Relaxed crystal structures

K5H(CN2)2 (P4/ncc), relaxed in r2SCAN:
{"group": "P4/ncc", "origin": 2, "cell": {"a": 9.051, "c": 10.997}, "sites": [["K", "4c", 0.25, 0.25, 0.1515], ["K", "16g", 0.0448, 0.6458, 0.1016], ["C", "8f", 0.1031, 0.8969, 0.25], ["N", "16g", 0.0556, 0.6515, 0.8476], ["H", "4c", 0.25, 0.25, 0.4028]]}

KOCN (Amm2), relaxed in r2SCAN:
{"group": "Amm2", "cell": {"a": 3.698, "b": 3.847, "c": 10.945}, "sites": [["K", "2a", 0, 0, 0], ["N", "2b", 0.5, 0, 0.5976], ["C", "2b", 0.5, 0, 0.7065], ["O", "2b", 0.5, 0, 0.817]]}

KOCN (Amm2), relaxed in r2SCAN:
{"group": "Amm2", "cell": {"a": 3.74, "b": 3.869, "c": 10.778}, "sites": [["K", "2a", 0, 0, 0], ["O", "2b", 0.5, 0, 0.5954], ["C", "2b", 0.5, 0, 0.7094], ["N", "2b", 0.5, 0, 0.8188]]}

K2CN2 (P63mc), relaxed in r2SCAN:
{"group": "P6_3mc", "cell": {"a": 4.694, "c": 10.381}, "sites": [["K", "2a", 0, 0, 0.49], ["K", "2b", "1/3", "2/3", 0.6885], ["C", "2b", "1/3", "2/3", 0.2912], ["N", "2b", "1/3", "2/3", 0.41], ["N", "2b", "1/3", "2/3", 0.1715]]}

K2CN2 (Cmc21), relaxed in r2SCAN:
{"group": "Cmc2_1", "cell": {"a": 4.176, "b": 10.527, "c": 8.827}, "sites": [["K", "4a", 0, 0.0175, 0], ["K", "4a", 0, 0.2845, 0.2288], ["C", "4a", 0, 0.3736, 0.8317], ["N", "4a", 0, 0.2862, 0.9248], ["N", "4a", 0, 0.4597, 0.7364]]}

K2CN2 (P21), relaxed in r2SCAN:
{"group": "P2_1", "cell": {"a": 4.266, "b": 8.286, "c": 5.637, "beta": 104.14}, "sites": [["K", "2a", 0.0176, 0, 0.4351], ["K", "2a", 0.3813, 0.2882, 0.087], ["C", "2a", 0.3056, 0.6684, 0.2475], ["N", "2a", 0.1447, 0.5932, 0.07], ["N", "2a", 0.4699, 0.7448, 0.4227]]}

KOCN (Amm2), relaxed in PBEsol:
{"group": "Amm2", "cell": {"a": 3.684, "b": 3.852, "c": 10.906}, "sites": [["K", "2a", 0, 0, 0], ["N", "2b", 0.5, 0, 0.5957], ["C", "2b", 0.5, 0, 0.7057], ["O", "2b", 0.5, 0, 0.8169]]}

KSCN (Pm), relaxed in r2SCAN:
{"group": "Pm", "cell": {"a": 3.928, "b": 3.939, "c": 6.766, "beta": 120.64}, "sites": [["K", "1a", 0, 0, 0], ["N", "1b", 0.6764, 0.5, 0.1986], ["C", "1b", 0.896, 0.5, 0.3997], ["S", "1b", 0.1974, 0.5, 0.6759]]}
